Relaxed structures from a DFT study of the etch step NF3(g) → 2 F (each on 1 Hf) + NF (on 1 O) (NF3 breaking its N-F bond) on bare amorphous HfO2

They can include metastable forms and reference structures, such as a clean host or a free molecule. Learned potentials proposed many of the starting structures, and made any amorphous part.

A slab (F3H6Hf28NO59), relaxed in r2SCAN+rVV10 with the first 49 atoms held:
97
Lattice="11.0452 0 0 -0.3012 10.8186 0 0 0 27.5" pbc="T T F"
H 3.936 6.808 6
O 4.147 7.473 6.655
H 0.503 1.544 7.021
H 2.618 3.776 7.005
O 1.034 0.885 7.479
O 1.971 3.436 7.627
H 6.892 8.544 7.691
O 1.544 9.102 7.869
O 9.528 8.735 8.066
Hf 3.057 7.979 8.209
H 4.377 10.627 8.22
O 2.018 6.307 8.3
O 4.565 9.685 8.312
O 6.901 8.257 8.61
Hf -0.088 9.996 8.559
O 10.165 4.413 8.75
Hf 2.333 1.742 8.914
O 4.261 1.958 8.916
Hf 1.026 4.792 8.981
H 6.879 6.044 8.958
O 9.872 0.572 9.287
O 6.962 5.309 9.578
O 7.571 2.533 9.751
Hf 8.725 8.243 9.782
O 1.72 0.124 9.932
Hf 5.617 9.168 10.042
O 1.548 3.061 10.13
Hf 8.717 4.309 10.109
O 3.958 7.954 10.117
Hf 5.618 2.347 10.356
O 9.403 6.454 10.389
O 10.53 9.066 10.431
O 5.564 0.263 10.567
Hf 8.797 1.012 10.78
O 7.66 9.826 10.836
O 0.983 5.385 10.872
O 5.046 4.194 10.951
O 6.887 7.56 10.973
O 9.74 2.813 11.215
Hf 6.206 5.764 11.69
O 1.466 8.172 11.661
Hf 0.733 10.249 11.7
Hf -0.152 6.857 11.828
Hf 0.517 3.438 11.92
O 7.726 4.499 11.956
O 4.279 2.079 12.061
O 6.846 1.814 12.203
Hf 3.387 7.977 12.179
O 5.192 9.052 12.168
O 9.954 0.178 12.29
O 4.141 6.127 12.339
O 0.994 1.496 12.38
O 2.83 10.189 12.497
Hf 5.111 0.282 12.628
O 10.291 5.047 12.59
Hf 3.972 3.958 12.729
Hf 7.379 8.723 12.752
O 9.42 8.083 12.851
O 2.001 4.176 13.186
O 6.749 6.897 13.415
O 5.719 4.435 13.642
O 6.659 10.438 13.585
Hf 7.401 3.091 13.654
O 0.484 9.905 13.779
O 0.487 6.818 13.89
Hf 10.748 1.03 14.029
O -0.077 3.12 14.195
O 3.057 8.136 14.261
O 8.749 1.655 14.406
O 4.438 0.325 14.505
O 3.757 2.969 14.567
Hf 10.314 5.11 14.571
O 8.343 4.687 14.701
Hf 10.236 8.564 14.806
O 7.924 8.665 14.943
Hf 2.345 10.181 14.896
O 1.543 1.259 15.113
Hf 1.889 3.309 15.08
O 6.267 2.47 15.2
Hf 7.533 6.519 15.204
Hf 1.962 6.799 15.285
Hf 7.644 10.774 15.275
O 9.679 10.442 15.452
O 3.352 5.306 15.594
O 9.544 6.764 15.611
Hf 5.042 4.176 15.803
O 0.848 4.995 15.811
O 0.99 8.436 15.935
Hf 4.932 1.064 16.33
O 6.239 5.712 16.36
O 6.643 0.129 16.7
O 3.117 10.607 16.662
O 4.495 2.843 17.154
N 1.46 2.861 17.58
F 0.073 2.754 17.653
F 1.875 1.739 18.196
F 1.734 3.844 18.479

A slab (F3H6Hf28NO59), relaxed in r2SCAN+rVV10 with the first 49 atoms held:
97
Lattice="11.0452 0 0 -0.3012 10.8186 0 0 0 27.5" pbc="T T F"
H 3.936 6.808 6
O 4.147 7.473 6.655
H 0.503 1.544 7.021
H 2.618 3.776 7.005
O 1.034 0.885 7.479
O 1.971 3.436 7.627
H 6.892 8.544 7.691
O 1.544 9.102 7.869
O 9.528 8.735 8.066
Hf 3.057 7.979 8.209
H 4.377 10.627 8.22
O 2.018 6.307 8.3
O 4.565 9.685 8.312
O 6.901 8.257 8.61
Hf -0.088 9.996 8.559
O 10.165 4.413 8.75
Hf 2.333 1.742 8.914
O 4.261 1.958 8.916
Hf 1.026 4.792 8.981
H 6.879 6.044 8.958
O 9.872 0.572 9.287
O 6.962 5.309 9.578
O 7.571 2.533 9.751
Hf 8.725 8.243 9.782
O 1.72 0.124 9.932
Hf 5.617 9.168 10.042
O 1.548 3.061 10.13
Hf 8.717 4.309 10.109
O 3.958 7.954 10.117
Hf 5.618 2.347 10.356
O 9.403 6.454 10.389
O 10.53 9.066 10.431
O 5.564 0.263 10.567
Hf 8.797 1.012 10.78
O 7.66 9.826 10.836
O 0.983 5.385 10.872
O 5.046 4.194 10.951
O 6.887 7.56 10.973
O 9.74 2.813 11.215
Hf 6.206 5.764 11.69
O 1.466 8.172 11.661
Hf 0.733 10.249 11.7
Hf -0.152 6.857 11.828
Hf 0.517 3.438 11.92
O 7.726 4.499 11.956
O 4.279 2.079 12.061
O 6.846 1.814 12.203
Hf 3.387 7.977 12.179
O 5.192 9.052 12.168
O 9.953 0.184 12.288
O 4.147 6.129 12.333
O 0.996 1.5 12.382
O 2.828 10.185 12.49
Hf 5.1 0.28 12.631
O 10.296 5.051 12.601
Hf 3.984 3.96 12.729
Hf 7.378 8.725 12.751
O 9.423 8.086 12.852
O 2.008 4.162 13.175
O 6.755 6.896 13.415
Hf 7.416 3.093 13.645
O 5.733 4.432 13.633
O 6.659 10.44 13.582
O 0.478 9.921 13.773
O 0.492 6.812 13.909
Hf 10.748 1.037 14.031
O -0.074 3.128 14.186
O 3.065 8.134 14.27
O 8.751 1.659 14.406
O 4.434 0.298 14.512
O 3.774 2.938 14.548
Hf 10.328 5.117 14.586
O 8.354 4.696 14.703
Hf 10.238 8.573 14.804
O 7.918 8.666 14.945
Hf 2.322 10.175 14.915
Hf 1.907 3.318 15.042
O 1.539 1.277 15.126
O 6.28 2.477 15.199
Hf 7.539 6.525 15.205
Hf 1.984 6.803 15.308
Hf 7.634 10.78 15.274
O 9.67 10.446 15.449
O 3.37 5.289 15.466
O 9.552 6.773 15.625
Hf 5.06 4.169 15.775
O 0.871 4.965 15.84
O 0.996 8.493 15.904
Hf 4.907 1.071 16.325
O 6.226 5.725 16.351
O 6.622 0.135 16.693
O 3.096 10.622 16.678
O 4.47 2.863 17.13
N 2.621 6.942 17.751
F 3.713 7.753 17.874
F 3.009 5.79 18.372
F 1.727 7.475 18.623

A slab (F3H6Hf28NO59), relaxed in r2SCAN+rVV10 with the first 49 atoms held:
97
Lattice="11.0452 0 0 -0.3012 10.8186 0 0 0 27.5" pbc="T T F"
H 3.936 6.808 6
O 4.147 7.473 6.655
H 0.503 1.544 7.021
H 2.618 3.776 7.005
O 1.034 0.885 7.479
O 1.971 3.436 7.627
H 6.892 8.544 7.691
O 1.544 9.102 7.869
O 9.528 8.735 8.066
Hf 3.057 7.979 8.209
H 4.377 10.627 8.22
O 2.018 6.307 8.3
O 4.565 9.685 8.312
O 6.901 8.257 8.61
Hf -0.088 9.996 8.559
O 10.165 4.413 8.75
Hf 2.333 1.742 8.914
O 4.261 1.958 8.916
Hf 1.026 4.792 8.981
H 6.879 6.044 8.958
O 9.872 0.572 9.287
O 6.962 5.309 9.578
O 7.571 2.533 9.751
Hf 8.725 8.243 9.782
O 1.72 0.124 9.932
Hf 5.617 9.168 10.042
O 1.548 3.061 10.13
Hf 8.717 4.309 10.109
O 3.958 7.954 10.117
Hf 5.618 2.347 10.356
O 9.403 6.454 10.389
O 10.53 9.066 10.431
O 5.564 0.263 10.567
Hf 8.797 1.012 10.78
O 7.66 9.826 10.836
O 0.983 5.385 10.872
O 5.046 4.194 10.951
O 6.887 7.56 10.973
O 9.74 2.813 11.215
Hf 6.206 5.764 11.69
O 1.466 8.172 11.661
Hf 0.733 10.249 11.7
Hf -0.152 6.857 11.828
Hf 0.517 3.438 11.92
O 7.726 4.499 11.956
O 4.279 2.079 12.061
O 6.846 1.814 12.203
Hf 3.387 7.977 12.179
O 5.192 9.052 12.168
O 9.953 0.179 12.292
O 4.138 6.126 12.334
O 0.996 1.495 12.379
O 2.831 10.191 12.489
Hf 5.104 0.28 12.629
O 10.301 5.05 12.607
Hf 3.982 3.96 12.728
Hf 7.379 8.726 12.752
O 9.423 8.081 12.857
O 2.008 4.166 13.184
O 6.739 6.906 13.415
Hf 7.404 3.093 13.649
O 5.725 4.439 13.635
O 6.659 10.439 13.587
O 0.485 9.907 13.78
O 0.492 6.812 13.901
Hf 10.75 1.029 14.031
O -0.072 3.119 14.177
O 3.06 8.146 14.259
O 8.755 1.662 14.413
O 4.438 0.323 14.509
O 3.769 2.971 14.564
Hf 10.318 5.099 14.595
O 8.335 4.71 14.663
Hf 10.242 8.564 14.81
O 7.929 8.667 14.945
Hf 2.342 10.184 14.908
Hf 1.897 3.307 15.05
O 1.547 1.268 15.114
O 6.273 2.478 15.199
Hf 7.539 6.529 15.199
Hf 1.977 6.805 15.284
Hf 7.643 10.778 15.276
O 9.68 10.442 15.452
O 3.391 5.341 15.557
O 9.55 6.759 15.627
Hf 5.054 4.187 15.8
O 0.892 4.976 15.815
O 1 8.446 15.934
Hf 4.924 1.076 16.332
O 6.268 5.707 16.369
O 6.64 0.141 16.697
O 3.11 10.622 16.669
N 9.766 3.66 17.006
O 4.492 2.86 17.145
F 10.686 2.616 17.159
F 8.581 3.028 17.254
F 9.962 4.388 18.14
